Relaxed surfaces of Sc6S5 (R-3m)

Miller indices refer to the conventional cell with roughly a = 3.5 Å, c = 56.6 Å. A slab's termination, or an adsorbate's site, needn't be the most stable one. Unless it was free, the lattice is the bulk crystal's, which may come from another functional.

A (01-12) slab (20 S and 24 Sc atoms), relaxed in r2SCAN:
44
Lattice="3.5897 0 0 0 18.9656 0 0 0 26.7623" pbc="T T F"
S 0 15.542 7.445
S 0 6.385 7.672
Sc 1.795 17.277 8.192
S 0 0.112 8.539
Sc 1.795 8.043 8.461
Sc 1.795 14.305 8.802
Sc 1.795 5.031 8.924
Sc 1.795 1.611 9.552
Sc 1.795 10.913 9.961
S 0 12.843 10.038
S 0 3.506 10.117
S 1.795 16.198 10.477
S 1.795 6.8 10.695
Sc 0 18.048 11.027
Sc 0 8.67 11.26
Sc 0 14.833 11.801
S 1.795 0.666 11.853
Sc 0 5.46 11.968
Sc 0 2.324 12.518
Sc 0 11.653 12.585
S 1.795 13.529 13.128
S 1.795 4.124 13.292
S 0 16.88 13.471
S 0 7.475 13.634
Sc 1.795 9.351 14.178
Sc 1.795 18.68 14.245
Sc 1.795 15.544 14.794
S 0 1.372 14.909
Sc 1.795 6.171 14.961
Sc 1.795 12.333 15.502
Sc 1.795 2.956 15.736
S 0 14.204 16.068
S 0 4.806 16.285
S 1.795 17.498 16.645
S 1.795 8.161 16.725
Sc 0 10.091 16.801
Sc 0 0.428 17.21
Sc 0 15.973 17.839
Sc 0 6.699 17.961
S 1.795 1.927 18.223
Sc 0 12.96 18.302
Sc 0 3.727 18.57
S 1.795 14.619 19.091
S 1.795 5.462 19.317

A (0 1 -1 17) slab (25 S and 30 Sc atoms), relaxed in r2SCAN:
55
Lattice="3.5897 0 0 1.7949 25.551 0 0 0 25.5939" pbc="T T F"
S 3.59 15.651 7.372
Sc 1.795 17.407 7.834
Sc 3.59 13.083 7.916
S 3.59 19.312 7.974
S 3.59 10.569 8.103
Sc 3.59 21.882 8.119
S 3.59 1.688 8.497
Sc 1.795 3.46 8.921
Sc 3.59 8.11 8.883
Sc 1.795 24.593 8.916
S 3.59 5.435 9.005
S 1.795 13.536 9.652
Sc 1.795 10.893 9.937
Sc 3.59 15.418 9.997
Sc 1.795 19.933 9.971
S 1.795 17.275 10.335
S 1.795 8.434 10.513
S 3.59 25.074 10.788
Sc 1.795 5.942 10.914
Sc 3.59 1.378 11.092
Sc 3.59 22.411 11.134
S 1.795 3.285 11.431
S 3.59 11.401 11.87
Sc 3.59 8.782 12.236
Sc 1.795 13.284 12.242
Sc 3.59 17.805 12.23
S 3.59 15.158 12.59
S 3.59 6.26 12.797
S 1.795 22.913 13.004
Sc 3.59 3.738 13.358
Sc 1.795 20.267 13.364
Sc 3.59 24.788 13.352
S 3.59 1.12 13.724
S 1.795 9.236 14.163
Sc 3.59 11.143 14.502
Sc 1.795 15.66 14.46
Sc 1.795 6.578 14.68
S 1.795 12.998 14.806
S 1.795 4.087 15.081
S 3.59 20.797 15.259
Sc 3.59 18.138 15.623
Sc 1.795 22.654 15.597
Sc 1.795 1.628 15.657
S 3.59 24.536 15.941
S 3.59 7.086 16.589
Sc 3.59 4.41 16.71
Sc 1.795 9.06 16.673
Sc 3.59 13.479 16.678
S 3.59 10.832 17.097
S 3.59 1.952 17.49
Sc 1.795 16.19 17.475
S 1.795 18.76 17.62
Sc 1.795 24.988 17.678
Sc 3.59 20.665 17.76
S 1.795 22.421 18.221

A (1 0 -1 16) slab (25 S and 30 Sc atoms), relaxed in r2SCAN:
55
Lattice="3.5897 0 0 0 24.8479 0 0 0 25.2535" pbc="T T F"
S 0 16.172 7.439
S 0 3.596 7.683
S 0 12.443 7.659
Sc 1.795 14.341 7.826
Sc 0 18.728 8.089
Sc 0 6.077 8.226
Sc 1.795 10.685 8.219
Sc 1.795 1.888 8.331
S 0 8.697 8.306
S 0 21.335 8.382
Sc 1.795 23.305 8.387
S 1.795 18.198 9.819
S 1.795 5.654 9.951
Sc 0 16.249 10.049
Sc 1.795 8.226 10.225
Sc 0 12.667 10.334
S 1.795 14.467 10.289
Sc 1.795 20.77 10.252
Sc 0 3.756 10.364
Sc 0 0.372 10.504
S 1.795 10.792 10.73
S 1.795 23.287 10.901
S 0 7.766 12.084
S 0 20.248 12.142
Sc 1.795 18.34 12.465
Sc 1.795 5.856 12.575
Sc 0 10.309 12.574
S 0 16.55 12.627
Sc 1.795 2.397 12.678
Sc 0 22.791 12.68
Sc 1.795 14.76 12.789
S 0 12.853 13.111
S 0 0.486 13.169
S 1.795 9.814 14.353
S 1.795 22.308 14.524
Sc 0 7.881 14.75
Sc 0 4.497 14.89
Sc 0 20.433 14.92
Sc 1.795 0.027 15.028
Sc 1.795 12.331 15.001
S 1.795 18.633 14.965
Sc 0 16.852 15.204
S 1.795 2.599 15.303
S 1.795 14.902 15.434
Sc 1.795 6.364 16.922
Sc 1.795 9.796 16.866
S 0 11.766 16.871
S 0 24.404 16.948
Sc 0 2.175 17.027
Sc 1.795 22.415 17.035
Sc 0 14.372 17.164
Sc 1.795 18.76 17.428
S 0 4.656 17.571
S 0 20.658 17.594
S 0 16.929 17.814

A (10-17) slab (20 S and 24 Sc atoms), relaxed in r2SCAN with the first 17 atoms held:
44
Lattice="3.5897 0 0 -1.7949 19.8779 0 0 0 26.6754" pbc="T T F"
S 0 16.474 11.131
Sc 1.795 18.22 11.56
S 0 3.613 11.72
S 1.795 0.268 11.918
Sc 1.795 11.682 11.897
Sc 1.795 5.54 12.078
Sc 1.795 8.666 13.079
S 1.795 13.937 13.239
Sc 1.795 2.524 13.26
S 0 10.593 13.437
Sc 0 15.864 13.597
S 1.795 17.609 14.026
Sc 0 19.354 14.455
S 1.795 4.747 14.615
S 0 1.403 14.813
Sc 0 12.816 14.791
Sc 0 6.674 14.972
S 1.795 11.774 7.453
Sc 0 13.598 7.953
S 1.795 15.428 8.012
Sc 0 17.133 8.763
S 1.795 2.711 8.9
Sc 0 10.74 8.971
S 1.795 18.935 9.027
Sc 0 4.461 9.374
Sc 0 1.389 10.221
S 1.795 9.491 10.412
S 0 12.845 10.375
Sc 0 7.586 10.522
Sc 1.795 14.746 10.626
Sc 0 9.798 15.92
Sc 0 3.649 16.18
S 1.795 11.704 16.233
S 0 15.083 16.246
Sc 1.795 17.058 16.427
S 0 18.708 17.118
Sc 0 0.62 17.19
Sc 1.795 7.769 17.495
S 0 5.864 17.583
S 1.795 2.46 17.745
Sc 1.795 13.747 17.673
Sc 1.795 10.843 18.62
Sc 1.795 4.623 18.925
S 0 12.612 19.134

A (1 0 -1 13) slab (25 S and 30 Sc atoms), relaxed in r2SCAN with the first 21 atoms held:
55
Lattice="3.5897 0 0 -1.7949 22.8909 0 0 0 26.8602" pbc="T T F"
S 0 10.176 11.142
Sc 1.795 4.628 11.336
S 0 6.425 11.309
Sc 1.795 8.222 11.283
S 0 2.674 11.476
Sc 0 12.698 11.87
Sc 1.795 17.147 12.477
S 0 22.379 12.513
S 0 15.191 12.618
Sc 1.795 20.424 12.655
Sc 1.795 1.981 13.262
S 1.795 12.006 13.655
Sc 0 6.457 13.849
S 1.795 8.254 13.823
Sc 0 10.051 13.796
S 1.795 4.503 13.99
Sc 1.795 14.527 14.383
S 0 1.318 15.027
Sc 0 18.976 14.99
S 1.795 17.021 15.132
Sc 0 22.253 15.168
S 0 18.816 7.525
S 0 11.8 7.625
Sc 1.795 13.61 7.687
Sc 1.795 17.035 7.973
Sc 0 21.192 8.389
S 1.795 4.593 8.603
S 1.795 8.267 8.644
S 1.795 0.857 8.85
Sc 0 6.46 8.865
Sc 0 2.813 8.974
Sc 1.795 10.833 9.225
Sc 0 15.324 9.999
S 1.795 20.57 10.045
S 1.795 13.338 10.174
Sc 0 18.635 10.214
Sc 0 0.176 10.716
Sc 0 3.807 15.838
S 0 13.809 16.154
S 0 10.092 16.314
Sc 1.795 8.299 16.404
Sc 1.795 11.893 16.39
S 0 6.333 16.477
Sc 0 16.325 16.933
Sc 1.795 20.676 17.208
Sc 0 1.122 17.515
S 1.795 3.078 17.656
S 0 18.845 17.748
Sc 1.795 5.648 18.142
Sc 0 13.601 18.662
S 1.795 15.529 18.736
Sc 0 9.981 18.777
S 1.795 8.13 19.01
S 1.795 11.83 19.092
Sc 1.795 17.925 19.311

A (1 0 -1 13) slab (25 S and 30 Sc atoms), relaxed in r2SCAN with the first 22 atoms held:
55
Lattice="3.5897 0 0 -1.7949 22.8909 0 0 0 27.0736" pbc="T T F"
Sc 1.795 3.403 11.298
S 0 8.636 11.335
S 0 1.448 11.44
Sc 1.795 6.681 11.476
Sc 0 11.129 12.083
S 0 21.154 12.477
S 0 17.402 12.644
Sc 1.795 19.199 12.618
Sc 1.795 15.605 12.67
S 0 13.651 12.811
Sc 1.795 0.784 13.205
Sc 0 5.233 13.812
S 1.795 10.465 13.848
S 1.795 3.278 13.953
Sc 0 8.51 13.99
Sc 1.795 12.959 14.597
S 0 0.092 14.99
Sc 0 21.029 15.131
Sc 0 17.435 15.184
S 1.795 19.232 15.157
S 1.795 15.48 15.325
Sc 0 2.614 15.718
S 0 13.79 7.392
S 0 17.501 7.457
Sc 1.795 15.654 7.698
S 0 10.122 7.78
Sc 1.795 11.965 7.802
Sc 0 19.997 8.316
S 1.795 6.77 8.831
S 0 22.567 8.812
Sc 0 1.634 8.958
Sc 0 5.042 9.212
Sc 1.795 9.27 9.441
S 1.795 19.316 9.988
Sc 0 13.761 10.099
Sc 0 17.346 10.06
S 1.795 15.555 10.155
S 1.795 11.819 10.309
Sc 1.795 21.847 10.631
Sc 1.795 7.018 16.256
S 0 12.264 16.279
S 0 5.095 16.421
Sc 1.795 10.291 16.477
Sc 0 14.75 17.139
Sc 1.795 22.876 17.491
S 1.795 1.927 17.597
Sc 1.795 19.278 17.617
S 0 17.323 17.868
S 0 21.095 17.854
Sc 1.795 4.466 18.075
Sc 0 8.596 18.52
Sc 0 11.975 18.762
S 1.795 13.88 18.894
S 1.795 6.823 18.963
Sc 1.795 16.312 19.436

A (1 0 -1 22) slab (30 S and 36 Sc atoms), relaxed in r2SCAN:
66
Lattice="3.5897 0 0 0 29.3642 0 0 0 26.9465" pbc="T T F"
S 0 13.568 7.456
S 0 18.601 7.594
Sc 0 16.15 7.678
Sc 1.795 11.837 8.133
S 0 9.964 8.223
Sc 0 26.594 8.751
Sc 1.795 8.329 9.047
Sc 1.795 18.798 9.339
Sc 0 23.387 9.279
S 0 6.378 9.442
S 0 1.285 9.52
S 1.795 15.996 9.453
S 1.795 21.449 9.608
Sc 0 3.8 9.735
Sc 0 14.134 10.036
Sc 1.795 28.966 10.299
S 1.795 12.399 10.55
Sc 0 10.601 10.816
Sc 1.795 25.615 10.985
S 0 18.518 11.332
Sc 1.795 6.21 11.423
S 1.795 3.612 11.504
S 1.795 8.823 11.502
Sc 0 21.152 11.502
S 0 23.738 11.753
Sc 1.795 16.63 12.008
Sc 0 1.774 12.14
S 0 14.873 12.489
Sc 0 27.94 12.88
Sc 1.795 13.134 12.995
S 0 6.037 13.318
Sc 0 8.634 13.374
S 1.795 20.919 13.415
S 0 11.259 13.532
Sc 1.795 23.544 13.572
S 1.795 26.142 13.629
Sc 0 19.044 13.952
Sc 1.795 4.239 14.066
S 1.795 17.306 14.457
Sc 1.795 1.04 14.806
Sc 0 15.549 14.939
S 1.795 8.441 15.194
Sc 1.795 11.027 15.444
S 0 23.355 15.444
S 0 28.567 15.443
Sc 0 25.968 15.524
S 1.795 13.661 15.614
Sc 0 6.564 15.961
Sc 1.795 21.578 16.131
S 0 19.779 16.397
Sc 0 3.213 16.647
Sc 1.795 18.044 16.911
Sc 1.795 28.378 17.212
S 0 10.73 17.339
S 1.795 1.53 17.426
S 0 16.183 17.494
S 1.795 25.8 17.505
Sc 0 13.381 17.608
Sc 1.795 8.791 17.667
Sc 0 23.849 17.899
Sc 1.795 5.585 18.195
S 1.795 22.214 18.723
Sc 0 20.342 18.813
Sc 1.795 16.029 19.268
S 1.795 13.578 19.352
S 1.795 18.61 19.49

A (0 1 -1 14) slab (50 S and 60 Sc atoms), relaxed in r2SCAN:
110
Lattice="7.1795 0 0 0 23.5157 0 0 0 27.1333" pbc="T T F"
S 0 23.41 7.242
Sc 0 21.111 8.204
Sc 3.589 21.021 8.267
S 1.805 3.175 8.439
S 5.374 3.175 8.441
S -0.001 14.665 8.533
S 3.59 14.675 8.538
S 0 18.444 8.632
Sc 0 4.919 8.743
S 1.792 6.831 8.749
S 5.387 6.831 8.747
Sc 1.796 9.383 8.674
Sc 5.383 9.383 8.675
S 3.59 18.431 8.673
Sc 3.59 4.933 8.751
Sc 1.787 16.466 8.775
Sc 5.393 16.467 8.778
Sc 1.774 0.525 8.931
Sc 5.405 0.528 8.93
Sc -0.001 12.106 9.24
Sc 3.59 12.109 9.237
S 1.791 21.618 9.821
S 5.388 21.618 9.82
Sc 1.793 19.153 10.511
Sc 5.386 19.152 10.514
Sc 3.591 7.611 10.698
Sc 7.179 7.611 10.694
S 0 1.156 10.831
S 3.59 1.168 10.828
Sc 1.796 3.072 11.041
Sc 5.383 3.072 11.043
S 1.797 12.766 11.067
S 5.383 12.767 11.067
Sc 0 14.637 11.161
Sc 3.59 14.639 11.162
S 0 4.971 11.251
S 3.59 4.975 11.261
S 1.792 16.563 11.283
S 5.388 16.565 11.287
Sc 3.591 22.112 11.51
Sc 7.178 22.109 11.503
Sc 1.798 10.158 11.661
Sc 5.382 10.159 11.662
S 0.002 19.655 12.292
S 3.588 19.66 12.283
Sc 1.791 5.689 13.077
Sc 5.388 5.688 13.079
Sc 0.011 17.238 13.118
Sc 3.58 17.253 13.104
S 1.797 22.78 13.35
S 5.381 22.783 13.349
Sc 0 1.181 13.474
Sc 3.59 1.187 13.475
S -0.001 10.853 13.486
S 3.591 10.855 13.49
S 1.794 3.071 13.644
S 5.385 3.073 13.647
Sc 1.795 12.739 13.658
Sc 5.385 12.745 13.659
S 0.003 14.659 13.784
S 3.587 14.662 13.784
Sc 1.805 20.188 14.029
Sc 5.374 20.203 14.015
Sc 3.593 8.237 14.057
Sc 7.176 8.238 14.054
S 5.383 17.787 14.842
S 1.797 17.781 14.851
Sc 0.003 3.767 15.471
Sc 3.586 3.768 15.472
Sc 1.794 15.33 15.623
Sc 5.386 15.332 15.63
S 7.176 20.877 15.846
S 1.795 8.951 15.872
S 5.385 8.955 15.882
S 3.593 20.879 15.85
Sc 1.795 22.802 15.971
Sc 5.384 22.805 15.972
S 0.002 1.159 16.066
S 3.588 1.16 16.066
Sc 0.002 10.854 16.09
Sc 3.588 10.854 16.092
S 1.795 12.758 16.306
S 5.385 12.77 16.302
Sc 1.794 6.315 16.435
Sc 5.385 6.315 16.439
Sc 3.591 18.289 16.622
Sc 7.178 18.289 16.619
S 3.593 15.823 17.312
S 7.176 15.824 17.313
Sc 1.795 1.817 17.896
Sc 5.385 1.82 17.893
Sc 3.611 13.401 18.202
Sc 7.159 13.398 18.204
S 3.592 7.095 18.385
S 7.177 7.095 18.386
Sc 1.795 8.993 18.382
Sc 5.385 9.007 18.39
Sc 3.598 20.976 18.359
Sc 7.171 20.975 18.355
Sc 0.002 4.543 18.459
Sc 3.588 4.543 18.459
S 1.795 19.011 18.461
S 5.385 18.997 18.502
S 1.794 22.766 18.595
S 5.385 22.777 18.601
S 0.01 10.751 18.693
S 3.58 10.751 18.694
Sc 5.384 16.331 18.929
Sc 1.796 16.42 18.866
S 5.385 14.032 19.891

A (1 0 -1 19) slab (25 S and 30 Sc atoms), relaxed in r2SCAN:
55
Lattice="3.5897 0 0 -1.7949 27.0217 0 0 0 25.1411" pbc="T T F"
S 1.795 23.753 7.441
Sc 1.795 3.846 7.757
S 0 1.922 7.933
Sc 1.795 26.351 7.878
S 1.795 20.065 7.992
Sc 0 21.964 7.989
S 1.795 11.27 8.686
Sc 0 18.37 8.698
S 1.795 16.402 8.945
Sc 1.795 13.79 9.041
Sc 0 9.598 9.459
S 0 25.993 9.643
Sc 0 6.08 9.733
Sc 1.795 1.582 9.867
Sc 1.795 24.063 10.036
S 1.795 4.204 10.222
S 0 22.309 10.426
Sc 1.795 20.523 10.64
S 0 13.488 10.794
Sc 0 16.082 10.894
S 0 18.685 11.195
Sc 1.795 11.614 11.329
S 0 1.232 11.773
Sc 1.795 8.258 11.763
Sc 0 3.816 12.056
Sc 0 26.372 12.258
S 0 6.389 12.361
S 1.795 24.596 12.571
S 1.795 15.781 12.78
Sc 0 22.819 12.883
Sc 1.795 18.354 13.085
Sc 0 13.912 13.378
S 1.795 20.938 13.368
Sc 0 10.556 13.812
S 1.795 3.485 13.946
Sc 1.795 6.088 14.247
S 1.795 8.682 14.347
Sc 0 1.647 14.501
S 0 26.882 14.715
S 0 17.966 14.919
Sc 1.795 25.129 15.105
Sc 0 20.588 15.274
Sc 1.795 16.09 15.408
S 0 23.199 15.498
Sc 1.795 12.572 15.682
Sc 0 8.38 16.1
S 0 5.768 16.196
Sc 1.795 3.8 16.444
S 0 10.9 16.455
S 0 2.105 17.149
Sc 1.795 0.206 17.152
S 1.795 20.248 17.208
Sc 1.795 22.841 17.263
Sc 0 18.324 17.384
S 1.795 25.439 17.7

A (0 1 -1 14) slab (25 S and 30 Sc atoms), relaxed in r2SCAN with the first 17 atoms held:
55
Lattice="3.5897 0 0 0 23.5157 0 0 0 26.4081" pbc="T T F"
S 0 12.008 11.618
Sc 0 9.574 12.343
Sc 1.795 21.486 12.464
S 0 3.2 12.614
S 1.795 15.112 12.734
Sc 1.795 5.08 12.771
S 0 6.986 12.948
Sc 0 17.018 12.912
S 1.795 18.898 13.069
Sc 0 0.612 13.219
Sc 1.795 12.524 13.34
S 1.795 10.09 14.065
Sc 1.795 7.656 14.79
Sc 0 19.568 14.911
S 1.795 1.283 15.061
Sc 0 3.162 15.217
S 0 13.194 15.181
Sc 0 13.467 7.545
S 0 7.068 7.712
S 1.795 18.947 7.82
Sc 1.795 1.662 7.875
S 0 10.851 7.946
Sc 1.795 8.866 7.999
S 1.795 22.615 8.045
Sc 0 20.716 8.105
Sc 0 4.459 8.377
Sc 1.795 16.378 8.412
S 1.795 13.961 9.166
Sc 1.795 11.519 9.819
Sc 0 23.425 9.961
S 1.795 5.122 10.195
Sc 0 6.998 10.329
S 0 17.02 10.262
Sc 1.795 18.913 10.446
S 1.795 8.921 10.506
S 0 20.81 10.62
Sc 1.795 2.51 10.797
Sc 0 14.475 10.848
S 1.795 5.074 15.434
Sc 1.795 15.104 15.353
S 0 16.973 15.488
Sc 1.795 22.168 15.723
Sc 0 10.61 15.85
S 0 8.113 16.477
Sc 1.795 17.641 17.306
Sc 0 5.69 17.435
Sc 1.795 1.344 17.574
S 0 22.966 17.632
Sc 0 13.262 17.685
S 0 3.083 17.838
S 1.795 11.284 17.751
Sc 0 20.418 17.826
Sc 1.795 8.658 18.045
S 1.795 15.052 17.978
S 1.795 6.381 19.036
